Relaxed structures from a DFT study of these cases:
- isopropoxodimethylaluminium adsorbed on amorphous Si3N4 with 4.3 NH2 and 4.3 NH per nm²
- the reaction N-H* + AlMe2(OiPr) → N-AlMe2* + iPrOH (AlMe2(OiPr) = isopropoxodimethylaluminium) on amorphous Si3N4 with 4.3 NH2 and 4.3 NH per nm²
- the reaction N-H* + AlMe2(OiPr) → N-AlMe(OiPr)* + CH4 (AlMe2(OiPr) = isopropoxodimethylaluminium) on amorphous Si3N4 with 4.3 NH2 and 4.3 NH per nm²

They can include metastable forms and reference structures, such as a clean host or a free molecule. Learned potentials proposed many of the starting structures, and made any amorphous part.

A slab (AlC5H41N46OSi31), relaxed in r2SCAN+rVV10 with the first 39 atoms held:
125
Lattice="10.7284 0 0 0.5929 10.8538 0 0 0 32.5" pbc="T T F"
H 2.188 4.547 6
H 5.754 2.33 6.18
H 10.494 4.26 6.169
H 3.997 7.335 6.398
H 6.981 8.052 6.418
H 3.483 2.948 6.589
H 6.258 10.457 6.727
H 5.228 4.858 6.786
Si 1.007 4.578 6.898
H 1.956 8.568 7.009
H 10.335 1.802 7.178
N 3.734 6.919 7.282
Si 5.192 1.868 7.478
N 3.711 2.662 7.536
N 8.811 6.255 7.483
H 2.967 10.382 7.474
N 5.474 0.144 7.553
H 8.732 0.884 7.606
H 11.187 8.916 7.608
N 0.959 6.191 7.706
Si 7.428 7.49 7.714
N 8.138 0.096 7.828
Si 4.791 5.75 7.882
Si 2.231 7.385 7.867
N 10.335 8.554 8.019
N 1.193 3.546 8.276
Si 10.277 6.88 8.401
N 3.258 10.443 8.433
Si 10.619 2.415 8.501
N 6.178 6.616 8.522
Si 6.696 0.455 8.708
N 6.376 2.136 8.84
Si 2.89 3.427 8.774
Si 9.291 9.658 8.783
Si 8.696 4.95 8.914
N 7.897 8.588 8.904
N 9.094 3.269 8.985
N 3.942 4.813 9.137
N 2.371 7.853 9.543
Si 2.264 0.794 9.615
N 0.544 1.143 9.563
Si 3.489 9.263 9.631
Si 7.493 3.03 9.843
N 9.803 5.96 9.791
N 7.276 4.744 9.895
N 3.089 2.256 9.986
N 4.98 8.625 10
Si 6.638 8.921 10.042
Si 6.426 6.206 10.219
N 7.103 10.533 10.341
N 9.645 10.537 10.307
Si 3.931 5.095 10.82
N 3.427 10.56 10.808
Si 10.527 0.27 10.895
Si 1.965 7.079 11.099
N 7.026 7.599 11.115
N 5.011 6.286 11.241
N 2.308 5.349 11.29
N 7.779 2.463 11.465
Si 10.022 5.753 11.457
Si 8.426 10.352 11.505
Si 3.667 2.441 11.606
N 4.644 3.788 11.587
Si 4.707 7.947 11.623
N 0.967 9.676 11.594
N 0.387 7.046 11.77
N 10.513 4.118 11.854
N 3.032 7.996 12.139
N 4.738 1.263 12.233
N 10.479 1.353 12.27
Si 9.408 2.755 12.296
Si 1.454 4.226 12.322
N 8.972 8.872 12.342
Si 4.37 10.707 12.273
Si 10.639 8.582 12.414
N 2.218 2.7 12.533
H 5.096 4.01 12.468
N 8.719 6.038 12.526
Si 6.435 1.778 12.562
Si 7.922 7.534 12.559
N 5.242 9.278 12.606
Si 2.141 9.374 12.833
N 7.372 0.388 12.897
Si 1.27 1.415 13.225
H 8.589 5.343 13.255
N 2.924 10.841 13.31
H 5.827 9.147 13.426
H 7.868 10.68 13.73
H 1.366 5.988 13.842
N 6.16 2.845 13.862
N 8.988 3.176 13.925
H 4.853 5.737 13.891
N 0.856 8.821 13.867
N 1.511 4.983 13.975
H 6.794 3.577 14.138
N 7.104 7.758 14.059
H 5.263 2.875 14.341
H 8.365 2.513 14.374
H 6.387 7.106 14.361
H 9.846 3.147 14.477
H 0.689 4.665 14.492
H 0.941 8.202 14.66
N 0.836 1.973 14.797
H 4.126 7.08 14.774
H 7.713 7.973 14.837
C 4.414 6.027 14.851
H 1.684 2.236 15.303
H 0.286 1.332 15.356
Al 2.945 4.834 15.394
O 3.496 3.157 15.461
H 5.198 5.948 15.615
H 5.049 0.972 15.731
H 3.334 0.552 15.797
C 4.148 1.024 16.35
C 3.823 2.477 16.667
H 5.868 3.157 16.742
H 1.406 6.342 16.842
C 1.87 5.355 16.967
H 1.051 4.653 17.167
H 4.327 0.459 17.267
H 2.949 2.499 17.34
C 4.983 3.157 17.384
H 4.739 4.191 17.636
H 2.452 5.415 17.892
H 5.23 2.634 18.31

A slab (AlC5H41N46OSi31), relaxed in r2SCAN+rVV10 with the first 39 atoms held:
125
Lattice="10.7284 0 0 0.5929 10.8538 0 0 0 32.5" pbc="T T F"
H 2.188 4.547 6
H 5.754 2.33 6.18
H 10.494 4.26 6.169
H 3.997 7.335 6.398
H 6.981 8.052 6.418
H 3.483 2.948 6.589
H 6.258 10.457 6.727
H 5.228 4.858 6.786
Si 1.007 4.578 6.898
H 1.956 8.568 7.009
H 10.335 1.802 7.178
N 3.734 6.919 7.282
Si 5.192 1.868 7.478
N 3.711 2.662 7.536
N 8.811 6.255 7.483
H 2.967 10.382 7.474
N 5.474 0.144 7.553
H 8.732 0.884 7.606
H 11.187 8.916 7.608
N 0.959 6.191 7.706
Si 7.428 7.49 7.714
N 8.138 0.096 7.828
Si 4.791 5.75 7.882
Si 2.231 7.385 7.867
N 10.335 8.554 8.019
N 1.193 3.546 8.276
Si 10.277 6.88 8.401
N 3.258 10.443 8.433
Si 10.619 2.415 8.501
N 6.178 6.616 8.522
Si 6.696 0.455 8.708
N 6.376 2.136 8.84
Si 2.89 3.427 8.774
Si 9.291 9.658 8.783
Si 8.696 4.95 8.914
N 7.897 8.588 8.904
N 9.094 3.269 8.985
N 3.942 4.813 9.137
N 2.371 7.853 9.543
Si 2.264 0.794 9.615
N 0.545 1.142 9.561
Si 3.489 9.263 9.631
Si 7.493 3.03 9.841
N 9.804 5.96 9.791
N 7.276 4.744 9.895
N 3.085 2.258 9.989
N 4.981 8.625 10.001
Si 6.639 8.921 10.043
Si 6.427 6.206 10.219
N 7.103 10.534 10.341
N 9.646 10.536 10.307
Si 3.931 5.095 10.819
N 3.429 10.56 10.808
Si 10.529 0.269 10.895
Si 1.967 7.08 11.101
N 7.027 7.599 11.115
N 5.012 6.286 11.241
N 2.31 5.35 11.295
N 7.779 2.461 11.462
Si 10.023 5.751 11.456
Si 8.428 10.35 11.505
Si 3.665 2.443 11.608
N 4.648 3.786 11.583
Si 4.708 7.946 11.624
N 0.97 9.675 11.594
N 0.387 7.045 11.771
N 10.515 4.117 11.852
N 3.034 7.997 12.141
N 4.736 1.264 12.237
N 10.483 1.353 12.267
Si 9.41 2.753 12.293
Si 1.454 4.228 12.328
N 8.975 8.872 12.34
Si 4.369 10.706 12.273
Si 10.641 8.582 12.414
N 2.224 2.704 12.547
H 5.099 4.015 12.461
N 8.719 6.035 12.524
Si 6.437 1.776 12.555
Si 7.925 7.534 12.558
N 5.245 9.279 12.604
Si 2.142 9.375 12.837
N 7.373 0.387 12.896
Si 1.27 1.416 13.235
H 8.59 5.342 13.255
N 2.926 10.842 13.312
H 5.83 9.147 13.425
H 7.87 10.682 13.731
H 1.257 5.983 13.84
N 6.163 2.841 13.859
N 8.982 3.172 13.921
H 4.893 5.654 13.886
N 0.856 8.821 13.867
N 1.48 4.994 13.977
H 6.794 3.571 14.148
N 7.112 7.76 14.06
H 5.259 2.877 14.313
H 8.365 2.5 14.365
H 6.411 7.095 14.372
H 9.841 3.137 14.473
H 0.684 4.617 14.496
H 0.941 8.207 14.664
N 0.819 1.972 14.798
C 4.48 5.98 14.845
H 4.278 7.054 14.77
H 7.724 7.991 14.831
H 4.48 0.98 15.336
H 1.645 2.276 15.326
H 0.266 1.329 15.351
Al 2.886 4.978 15.422
H 5.258 5.843 15.609
O 3.248 3.272 15.65
C 4.138 1.167 16.356
H 3.15 0.71 16.459
H 1.381 6.794 16.517
C 4.061 2.66 16.636
H 5.082 3.075 16.572
C 1.827 5.846 16.848
H 4.821 0.675 17.051
H 0.998 5.222 17.202
H 2.42 6.097 17.733
C 3.532 2.929 18.039
H 2.509 2.554 18.129
H 3.519 3.998 18.258
H 4.15 2.433 18.79

A slab (AlC5H41N46OSi31), relaxed in r2SCAN+rVV10 with the first 39 atoms held:
125
Lattice="10.7284 0 0 0.5929 10.8538 0 0 0 32.5" pbc="T T F"
H 2.188 4.547 6
H 5.754 2.33 6.18
H 10.494 4.26 6.169
H 3.997 7.335 6.398
H 6.981 8.052 6.418
H 3.483 2.948 6.589
H 6.258 10.457 6.727
H 5.228 4.858 6.786
Si 1.007 4.578 6.898
H 1.956 8.568 7.009
H 10.335 1.802 7.178
N 3.734 6.919 7.282
Si 5.192 1.868 7.478
N 3.711 2.662 7.536
N 8.811 6.255 7.483
H 2.967 10.382 7.474
N 5.474 0.144 7.553
H 8.732 0.884 7.606
H 11.187 8.916 7.608
N 0.959 6.191 7.706
Si 7.428 7.49 7.714
N 8.138 0.096 7.828
Si 4.791 5.75 7.882
Si 2.231 7.385 7.867
N 10.335 8.554 8.019
N 1.193 3.546 8.276
Si 10.277 6.88 8.401
N 3.258 10.443 8.433
Si 10.619 2.415 8.501
N 6.178 6.616 8.522
Si 6.696 0.455 8.708
N 6.376 2.136 8.84
Si 2.89 3.427 8.774
Si 9.291 9.658 8.783
Si 8.696 4.95 8.914
N 7.897 8.588 8.904
N 9.094 3.269 8.985
N 3.942 4.813 9.137
N 2.371 7.853 9.543
Si 2.256 0.805 9.603
N 0.541 1.13 9.567
Si 3.466 9.271 9.653
Si 7.494 3.032 9.831
N 9.79 5.972 9.781
N 7.277 4.744 9.897
N 3.081 2.263 9.991
N 4.977 8.675 10.05
Si 6.645 8.919 10.04
Si 6.419 6.203 10.217
N 7.123 10.533 10.344
N 9.689 10.481 10.318
Si 3.914 5.094 10.825
N 3.388 10.587 10.819
Si 10.575 0.198 10.921
Si 1.956 7.082 11.106
N 7.015 7.597 11.105
N 5.002 6.285 11.225
N 2.291 5.344 11.293
N 7.782 2.456 11.448
Si 10.014 5.764 11.44
Si 8.449 10.331 11.502
Si 3.666 2.45 11.606
N 4.64 3.793 11.597
Si 4.711 7.935 11.638
N 11.099 7.058 11.746
N 1.026 9.672 11.746
N 10.486 4.114 11.767
N 3.039 7.958 12.149
N 4.734 1.254 12.223
N 10.474 1.361 12.244
Si 9.417 2.769 12.245
Si 4.362 10.696 12.24
Si 1.4 4.248 12.348
N 8.95 8.858 12.339
Si 10.632 8.579 12.436
Si 6.452 1.762 12.535
H 5.097 4.007 12.482
N 8.735 6.045 12.541
N 2.22 2.72 12.555
Si 7.9 7.522 12.557
N 5.252 9.27 12.666
N 7.411 0.394 12.89
Si 1.247 1.427 13.144
H 8.461 5.272 13.135
Si 2.207 9.2 13.125
N 2.316 0.008 13.347
H 5.047 9.073 13.646
H 7.866 10.667 13.705
N 6.198 2.882 13.805
N 9.059 3.205 13.892
N 0.746 8.729 13.943
N 1.205 4.776 14
H 3.207 6.388 14.04
H 0.732 5.668 14.1
N 7.041 7.491 14.051
H 6.986 3.405 14.159
H 9.863 3.652 14.326
H 8.726 2.456 14.486
H 5.529 2.633 14.519
H 2.066 4.829 14.529
H 6.778 8.368 14.472
H 4.857 6.724 14.552
O 3.278 8.979 14.742
H 7.447 6.891 14.756
H 0.718 8.131 14.754
N 1.011 1.657 14.868
C 3.83 6.603 14.904
H 0.112 1.372 15.24
H 1.185 2.611 15.169
H 4.926 0.46 15.278
Al 2.967 10.789 15.389
H 3.812 5.755 15.596
C 3.36 7.85 15.63
H 4.01 1.881 15.772
C 4.082 0.793 15.895
H 2.361 7.679 16.057
H 5.32 8.369 16.356
H 0.648 10.227 16.417
C 4.322 8.183 16.761
C 1.65 10.393 16.831
H 4.365 0.619 16.938
H 4.01 9.062 17.323
H 0.977 0.402 17.504
H 4.388 7.341 17.452
H 1.859 9.527 17.466

A slab (AlC5H41N46OSi31), relaxed in r2SCAN+rVV10 with the first 39 atoms held:
125
Lattice="10.7284 0 0 0.5929 10.8538 0 0 0 32.5" pbc="T T F"
H 2.188 4.547 6
H 5.754 2.33 6.18
H 10.494 4.26 6.169
H 3.997 7.335 6.398
H 6.981 8.052 6.418
H 3.483 2.948 6.589
H 6.258 10.457 6.727
H 5.228 4.858 6.786
Si 1.007 4.578 6.898
H 1.956 8.568 7.009
H 10.335 1.802 7.178
N 3.734 6.919 7.282
Si 5.192 1.868 7.478
N 3.711 2.662 7.536
N 8.811 6.255 7.483
H 2.967 10.382 7.474
N 5.474 0.144 7.553
H 8.732 0.884 7.606
H 11.187 8.916 7.608
N 0.959 6.191 7.706
Si 7.428 7.49 7.714
N 8.138 0.096 7.828
Si 4.791 5.75 7.882
Si 2.231 7.385 7.867
N 10.335 8.554 8.019
N 1.193 3.546 8.276
Si 10.277 6.88 8.401
N 3.258 10.443 8.433
Si 10.619 2.415 8.501
N 6.178 6.616 8.522
Si 6.696 0.455 8.708
N 6.376 2.136 8.84
Si 2.89 3.427 8.774
Si 9.291 9.658 8.783
Si 8.696 4.95 8.914
N 7.897 8.588 8.904
N 9.094 3.269 8.985
N 3.942 4.813 9.137
N 2.371 7.853 9.543
Si 2.264 0.793 9.616
N 0.545 1.143 9.561
Si 3.489 9.263 9.632
Si 7.493 3.03 9.842
N 9.804 5.96 9.791
N 7.276 4.745 9.894
N 3.085 2.258 9.989
N 4.981 8.625 10.001
Si 6.638 8.921 10.042
Si 6.426 6.206 10.219
N 7.103 10.534 10.341
N 9.645 10.537 10.307
Si 3.931 5.094 10.819
N 3.43 10.56 10.808
Si 10.528 0.269 10.895
Si 1.967 7.08 11.1
N 7.025 7.599 11.115
N 5.011 6.286 11.241
N 2.31 5.349 11.294
N 7.778 2.462 11.463
Si 10.025 5.751 11.455
Si 8.427 10.352 11.505
Si 3.665 2.442 11.609
N 4.647 3.786 11.583
Si 4.709 7.946 11.624
N 0.969 9.675 11.593
N 0.388 7.046 11.77
N 10.515 4.116 11.852
N 3.034 7.996 12.141
N 4.736 1.264 12.239
N 10.481 1.353 12.267
Si 9.41 2.753 12.294
Si 1.454 4.228 12.328
N 8.974 8.872 12.339
Si 4.369 10.706 12.275
Si 10.64 8.582 12.413
N 2.222 2.703 12.545
H 5.097 4.014 12.462
N 8.721 6.036 12.524
Si 6.436 1.778 12.558
Si 7.925 7.533 12.556
N 5.244 9.278 12.607
Si 2.141 9.375 12.836
N 7.372 0.388 12.897
Si 1.269 1.415 13.234
H 8.59 5.341 13.252
N 2.925 10.841 13.312
H 5.834 9.15 13.425
H 7.866 10.681 13.731
H 1.305 5.993 13.833
N 6.163 2.846 13.861
N 8.985 3.176 13.922
H 4.866 5.677 13.856
N 0.855 8.821 13.866
N 1.488 4.996 13.977
H 6.79 3.584 14.137
N 7.107 7.751 14.057
H 5.259 2.886 14.315
H 6.384 7.099 14.343
H 8.358 2.514 14.369
H 9.844 3.132 14.473
H 0.674 4.655 14.491
H 0.938 8.207 14.663
N 0.818 1.969 14.798
C 4.472 5.972 14.833
H 4.259 7.046 14.793
H 7.732 7.913 14.837
H 4.632 0.984 15.336
H 1.648 2.269 15.321
H 0.268 1.324 15.351
Al 2.899 4.942 15.418
O 3.283 3.236 15.613
H 5.268 5.82 15.575
H 3.182 0.641 16.276
C 4.163 1.121 16.312
C 4.019 2.599 16.644
H 1.403 6.731 16.557
H 5.029 3.041 16.694
C 1.857 5.782 16.872
H 4.77 0.616 17.066
H 1.037 5.151 17.236
H 2.467 6.028 17.747
H 2.337 2.376 17.974
C 3.351 2.785 18.001
H 3.282 3.84 18.268
H 3.91 2.268 18.783

A slab (AlC5H41N46OSi31), relaxed in r2SCAN+rVV10 with the first 39 atoms held:
125
Lattice="10.7284 0 0 0.5929 10.8538 0 0 0 32.5" pbc="T T F"
H 2.188 4.547 6
H 5.754 2.33 6.18
H 10.494 4.26 6.169
H 3.997 7.335 6.398
H 6.981 8.052 6.418
H 3.483 2.948 6.589
H 6.258 10.457 6.727
H 5.228 4.858 6.786
Si 1.007 4.578 6.898
H 1.956 8.568 7.009
H 10.335 1.802 7.178
N 3.734 6.919 7.282
Si 5.192 1.868 7.478
N 3.711 2.662 7.536
N 8.811 6.255 7.483
H 2.967 10.382 7.474
N 5.474 0.144 7.553
H 8.732 0.884 7.606
H 11.187 8.916 7.608
N 0.959 6.191 7.706
Si 7.428 7.49 7.714
N 8.138 0.096 7.828
Si 4.791 5.75 7.882
Si 2.231 7.385 7.867
N 10.335 8.554 8.019
N 1.193 3.546 8.276
Si 10.277 6.88 8.401
N 3.258 10.443 8.433
Si 10.619 2.415 8.501
N 6.178 6.616 8.522
Si 6.696 0.455 8.708
N 6.376 2.136 8.84
Si 2.89 3.427 8.774
Si 9.291 9.658 8.783
Si 8.696 4.95 8.914
N 7.897 8.588 8.904
N 9.094 3.269 8.985
N 3.942 4.813 9.137
N 2.371 7.853 9.543
Si 2.258 0.806 9.608
N 0.547 1.155 9.584
Si 3.449 9.274 9.655
Si 7.49 3.031 9.843
N 9.788 5.972 9.785
N 7.273 4.747 9.893
N 3.091 2.265 9.99
N 4.966 8.671 10.031
Si 6.623 8.929 10.012
Si 6.405 6.195 10.216
N 7.109 10.535 10.332
N 9.689 10.535 10.288
Si 3.903 5.068 10.82
N 3.391 10.579 10.809
Si 10.569 0.238 10.937
Si 1.991 7.088 11.117
N 4.986 6.262 11.2
N 6.916 7.641 11.169
N 2.293 5.347 11.273
Si 10.049 5.752 11.441
N 7.75 2.461 11.468
Si 8.452 10.329 11.451
Si 3.625 2.431 11.624
N 4.626 3.771 11.63
Si 4.732 7.917 11.612
N 0.401 7.053 11.735
N 1.04 9.697 11.711
N 10.518 4.119 11.815
N 4.685 1.213 12.227
N 3.063 7.997 12.162
N 8.995 8.847 12.196
N 10.419 1.364 12.288
Si 9.402 2.799 12.27
Si 10.664 8.593 12.346
Si 4.225 10.711 12.305
Si 1.454 4.268 12.392
Si 6.393 1.723 12.517
H 4.952 4.066 12.544
N 8.706 6.031 12.48
Si 7.969 7.542 12.514
N 2.19 2.691 12.562
N 7.218 0.241 12.842
N 5.156 9.248 12.794
H 6.125 9.583 12.812
Si 1.211 1.419 13.231
H 8.584 5.321 13.199
Si 2.175 9.226 13.218
N 2.262 0.015 13.363
H 7.704 0.121 13.72
H 5.533 5.923 13.756
N 6.215 2.693 13.918
N 8.961 3.307 13.872
N 1.583 4.993 13.944
N 0.642 8.756 13.909
H 6.69 3.574 14.031
H 1.38 5.977 14.039
N 7.294 7.84 14.099
H 5.318 2.683 14.379
H 8.358 2.701 14.415
H 9.8 3.487 14.414
H 3.972 5.936 14.554
C 4.978 6.362 14.594
H 0.555 8.06 14.632
Al 5.014 8.369 14.596
H 7.85 8.544 14.572
H 1.288 4.457 14.748
H 7.255 7.023 14.696
N 0.727 1.947 14.812
O 3.146 8.652 14.753
H 10.635 1.485 15.18
H 6.473 10.345 15.338
H 1.468 1.859 15.498
H 5.459 5.982 15.509
H 1.633 7.928 15.94
C 5.833 9.639 15.885
H 1.426 10.374 15.905
C 2.533 8.538 16.059
H 5.126 10.252 16.449
H 6.48 9.15 16.624
C 2.124 9.898 16.59
H 3.631 6.776 16.703
H 2.998 10.542 16.703
C 3.389 7.775 17.062
H 4.308 8.3 17.317
H 1.642 9.788 17.564
H 2.804 7.668 17.978

A slab (AlC5H41N46OSi31), relaxed in r2SCAN+rVV10 with the first 39 atoms held:
125
Lattice="10.7284 0 0 0.5929 10.8538 0 0 0 32.5" pbc="T T F"
H 2.188 4.547 6
H 5.754 2.33 6.18
H 10.494 4.26 6.169
H 3.997 7.335 6.398
H 6.981 8.052 6.418
H 3.483 2.948 6.589
H 6.258 10.457 6.727
H 5.228 4.858 6.786
Si 1.007 4.578 6.898
H 1.956 8.568 7.009
H 10.335 1.802 7.178
N 3.734 6.919 7.282
Si 5.192 1.868 7.478
N 3.711 2.662 7.536
N 8.811 6.255 7.483
H 2.967 10.382 7.474
N 5.474 0.144 7.553
H 8.732 0.884 7.606
H 11.187 8.916 7.608
N 0.959 6.191 7.706
Si 7.428 7.49 7.714
N 8.138 0.096 7.828
Si 4.791 5.75 7.882
Si 2.231 7.385 7.867
N 10.335 8.554 8.019
N 1.193 3.546 8.276
Si 10.277 6.88 8.401
N 3.258 10.443 8.433
Si 10.619 2.415 8.501
N 6.178 6.616 8.522
Si 6.696 0.455 8.708
N 6.376 2.136 8.84
Si 2.89 3.427 8.774
Si 9.291 9.658 8.783
Si 8.696 4.95 8.914
N 7.897 8.588 8.904
N 9.094 3.269 8.985
N 3.942 4.813 9.137
N 2.371 7.853 9.543
Si 2.265 0.794 9.615
N 0.546 1.142 9.557
Si 3.489 9.261 9.633
Si 7.493 3.031 9.838
N 9.803 5.961 9.787
N 7.277 4.744 9.896
N 3.074 2.265 10
N 4.983 8.626 9.998
Si 6.64 8.922 10.042
Si 6.428 6.207 10.219
N 7.107 10.534 10.342
N 9.65 10.537 10.303
Si 3.935 5.093 10.823
N 3.435 10.563 10.806
Si 10.534 0.265 10.89
Si 1.971 7.081 11.108
N 7.026 7.6 11.116
N 5.014 6.285 11.24
N 2.317 5.35 11.311
Si 10.028 5.754 11.448
N 7.782 2.458 11.458
Si 8.436 10.342 11.502
Si 3.669 2.446 11.616
N 4.656 3.784 11.582
Si 4.714 7.946 11.62
N 0.975 9.681 11.597
N 10.518 4.114 11.829
N 0.39 7.044 11.766
N 3.042 8.006 12.132
N 4.741 1.263 12.239
N 10.493 1.361 12.26
Si 9.42 2.759 12.274
Si 1.451 4.24 12.342
N 8.984 8.867 12.335
Si 4.375 10.703 12.269
Si 10.654 8.58 12.425
Si 6.447 1.765 12.548
H 5.112 4.011 12.459
N 8.728 6.035 12.521
N 2.241 2.716 12.591
Si 7.932 7.533 12.556
N 5.254 9.278 12.601
Si 2.141 9.369 12.847
N 7.387 0.382 12.894
Si 1.274 1.405 13.226
H 8.566 5.329 13.232
N 2.936 10.843 13.312
H 5.837 9.147 13.424
H 7.868 10.666 13.72
N 6.175 2.835 13.851
N 8.97 3.176 13.9
N 0.868 8.8 13.873
N 1.367 4.925 14.013
H 0.758 5.747 14.009
H 4.943 5.354 14.114
N 7.121 7.755 14.06
H 6.84 3.509 14.192
H 4.342 7.01 14.314
H 8.426 2.451 14.356
H 5.328 2.775 14.394
H 6.415 7.089 14.357
H 9.805 3.274 14.468
H 0.864 4.207 14.547
H 1.018 8.103 14.605
N 0.772 1.892 14.808
C 4.433 6.036 14.801
H 7.748 7.944 14.832
H 10.785 1.294 15.208
Al 2.666 5.455 15.441
H 1.532 1.956 15.477
H 5.076 6.153 15.683
O 1.639 6.784 15.961
H 2.445 9.339 16.193
H 3.257 3.057 16.267
C 2.745 3.929 16.695
H 3.739 8.259 16.734
H 10.744 8.748 16.709
C 2.756 8.66 16.993
H 1.767 3.591 17.055
C 1.739 7.537 17.153
C 11.091 8.083 17.506
H 3.323 4.196 17.587
H 10.376 7.265 17.61
H 2.854 9.236 17.916
H 2.07 6.881 17.975
H 11.113 8.646 18.442

A slab (H28N46Si31), relaxed in r2SCAN+rVV10 with the first 39 atoms held:
105
Lattice="10.7284 0 0 0.5929 10.8538 0 0 0 32.5" pbc="T T F"
H 2.188 4.547 6
H 5.754 2.33 6.18
H 10.494 4.26 6.169
H 3.997 7.335 6.398
H 6.981 8.052 6.418
H 3.483 2.948 6.589
H 6.258 10.457 6.727
H 5.228 4.858 6.786
Si 1.007 4.578 6.898
H 1.956 8.568 7.009
H 10.335 1.802 7.178
N 3.734 6.919 7.282
Si 5.192 1.868 7.478
N 3.711 2.662 7.536
N 8.811 6.255 7.483
H 2.967 10.382 7.474
N 5.474 0.144 7.553
H 8.732 0.884 7.606
H 11.187 8.916 7.608
N 0.959 6.191 7.706
Si 7.428 7.49 7.714
N 8.138 0.096 7.828
Si 4.791 5.75 7.882
Si 2.231 7.385 7.867
N 10.335 8.554 8.019
N 1.193 3.546 8.276
Si 10.277 6.88 8.401
N 3.258 10.443 8.433
Si 10.619 2.415 8.501
N 6.178 6.616 8.522
Si 6.696 0.455 8.708
N 6.376 2.136 8.84
Si 2.89 3.427 8.774
Si 9.291 9.658 8.783
Si 8.696 4.95 8.914
N 7.897 8.588 8.904
N 9.094 3.269 8.985
N 3.942 4.813 9.137
N 2.371 7.853 9.543
Si 2.261 0.795 9.615
N 0.538 1.137 9.561
Si 3.485 9.261 9.629
Si 7.496 3.029 9.838
N 9.803 5.959 9.787
N 7.274 4.74 9.891
N 3.077 2.261 9.996
N 4.979 8.625 9.999
Si 6.638 8.916 10.039
Si 6.424 6.199 10.216
N 7.101 10.53 10.344
N 9.643 10.519 10.316
Si 3.917 5.1 10.822
N 3.425 10.559 10.807
Si 10.524 0.267 10.897
Si 1.961 7.07 11.101
N 7.039 7.588 11.096
N 5.013 6.284 11.249
N 2.291 5.348 11.266
N 7.788 2.46 11.458
Si 10.039 5.742 11.45
Si 8.422 10.338 11.511
Si 3.653 2.448 11.62
N 4.631 3.793 11.596
Si 4.698 7.945 11.615
N 0.963 9.682 11.611
N 10.531 4.113 11.833
N 11.107 7.056 11.76
N 3.032 7.994 12.142
N 4.741 1.269 12.239
N 10.48 1.354 12.269
Si 9.435 2.773 12.275
Si 4.377 10.706 12.261
Si 1.47 4.262 12.397
Si 10.635 8.577 12.424
N 8.956 8.863 12.377
Si 6.448 1.775 12.542
H 5.079 4.029 12.474
N 8.726 6.022 12.512
Si 7.918 7.507 12.541
N 2.224 2.693 12.58
N 5.262 9.277 12.585
Si 2.144 9.367 12.839
N 7.384 0.391 12.898
Si 1.269 1.397 13.224
H 8.583 5.32 13.23
N 2.944 10.831 13.316
H 5.764 9.121 13.452
H 7.848 10.672 13.72
N 6.194 2.851 13.845
N 9.005 3.199 13.907
N 0.857 8.816 13.877
N 1.622 4.976 13.956
N 7.029 7.635 14.031
H 1.302 5.927 14.071
H 6.9 3.482 14.187
H 6.37 6.893 14.238
H 8.558 2.444 14.417
H 5.346 2.816 14.385
H 9.85 3.431 14.421
H 0.962 8.152 14.63
H 1.371 4.402 14.748
N 0.784 1.827 14.832
H 7.616 7.775 14.844
H 10.733 1.275 15.17
H 1.542 1.717 15.496

A slab (H28N46Si31), relaxed in r2SCAN+rVV10 with the first 39 atoms held:
105
Lattice="10.7284 0 0 0.5929 10.8538 0 0 0 32.5" pbc="T T F"
H 2.188 4.547 6
H 5.754 2.33 6.18
H 10.494 4.26 6.169
H 3.997 7.335 6.398
H 6.981 8.052 6.418
H 3.483 2.948 6.589
H 6.258 10.457 6.727
H 5.228 4.858 6.786
Si 1.007 4.578 6.898
H 1.956 8.568 7.009
H 10.335 1.802 7.178
N 3.734 6.919 7.282
Si 5.192 1.868 7.478
N 3.711 2.662 7.536
N 8.811 6.255 7.483
H 2.967 10.382 7.474
N 5.474 0.144 7.553
H 8.732 0.884 7.606
H 11.187 8.916 7.608
N 0.959 6.191 7.706
Si 7.428 7.49 7.714
N 8.138 0.096 7.828
Si 4.791 5.75 7.882
Si 2.231 7.385 7.867
N 10.335 8.554 8.019
N 1.193 3.546 8.276
Si 10.277 6.88 8.401
N 3.258 10.443 8.433
Si 10.619 2.415 8.501
N 6.178 6.616 8.522
Si 6.696 0.455 8.708
N 6.376 2.136 8.84
Si 2.89 3.427 8.774
Si 9.291 9.658 8.783
Si 8.696 4.95 8.914
N 7.897 8.588 8.904
N 9.094 3.269 8.985
N 3.942 4.813 9.137
N 2.371 7.853 9.543
Si 2.261 0.795 9.616
N 0.538 1.136 9.561
Si 3.485 9.261 9.629
Si 7.496 3.029 9.838
N 9.803 5.96 9.787
N 7.274 4.74 9.892
N 3.077 2.261 9.996
N 4.979 8.625 9.999
Si 6.638 8.916 10.039
Si 6.423 6.199 10.215
N 7.101 10.53 10.344
N 9.643 10.519 10.316
Si 3.916 5.099 10.822
N 3.425 10.559 10.807
Si 10.523 0.267 10.897
Si 1.962 7.069 11.101
N 7.038 7.588 11.097
N 5.012 6.284 11.248
N 2.29 5.347 11.266
Si 10.041 5.742 11.449
N 7.787 2.46 11.458
Si 8.423 10.338 11.511
Si 3.652 2.447 11.621
N 4.63 3.793 11.596
Si 4.699 7.944 11.614
N 0.963 9.683 11.612
N 10.531 4.113 11.83
N 11.109 7.056 11.76
N 3.033 7.994 12.142
N 4.741 1.269 12.238
N 10.478 1.355 12.269
Si 9.435 2.775 12.273
Si 4.378 10.705 12.261
Si 1.469 4.261 12.396
Si 10.635 8.577 12.424
N 8.957 8.863 12.376
Si 6.448 1.775 12.541
H 5.078 4.028 12.475
N 8.73 6.023 12.514
Si 7.918 7.506 12.541
N 2.222 2.692 12.581
N 5.263 9.277 12.586
Si 2.144 9.367 12.839
N 7.384 0.39 12.898
Si 1.268 1.395 13.225
H 8.581 5.319 13.228
N 2.945 10.831 13.316
H 5.764 9.12 13.453
H 7.846 10.671 13.719
N 6.192 2.852 13.843
N 9.004 3.205 13.906
N 0.859 8.813 13.877
N 1.612 4.973 13.957
N 7.028 7.629 14.031
H 1.279 5.918 14.078
H 6.9 3.48 14.189
H 6.365 6.887 14.226
H 8.558 2.451 14.418
H 5.351 2.804 14.393
H 9.848 3.443 14.418
H 0.966 8.145 14.626
H 1.369 4.389 14.746
N 0.778 1.815 14.834
H 7.616 7.751 14.846
H 10.704 1.284 15.152
H 1.522 1.674 15.507
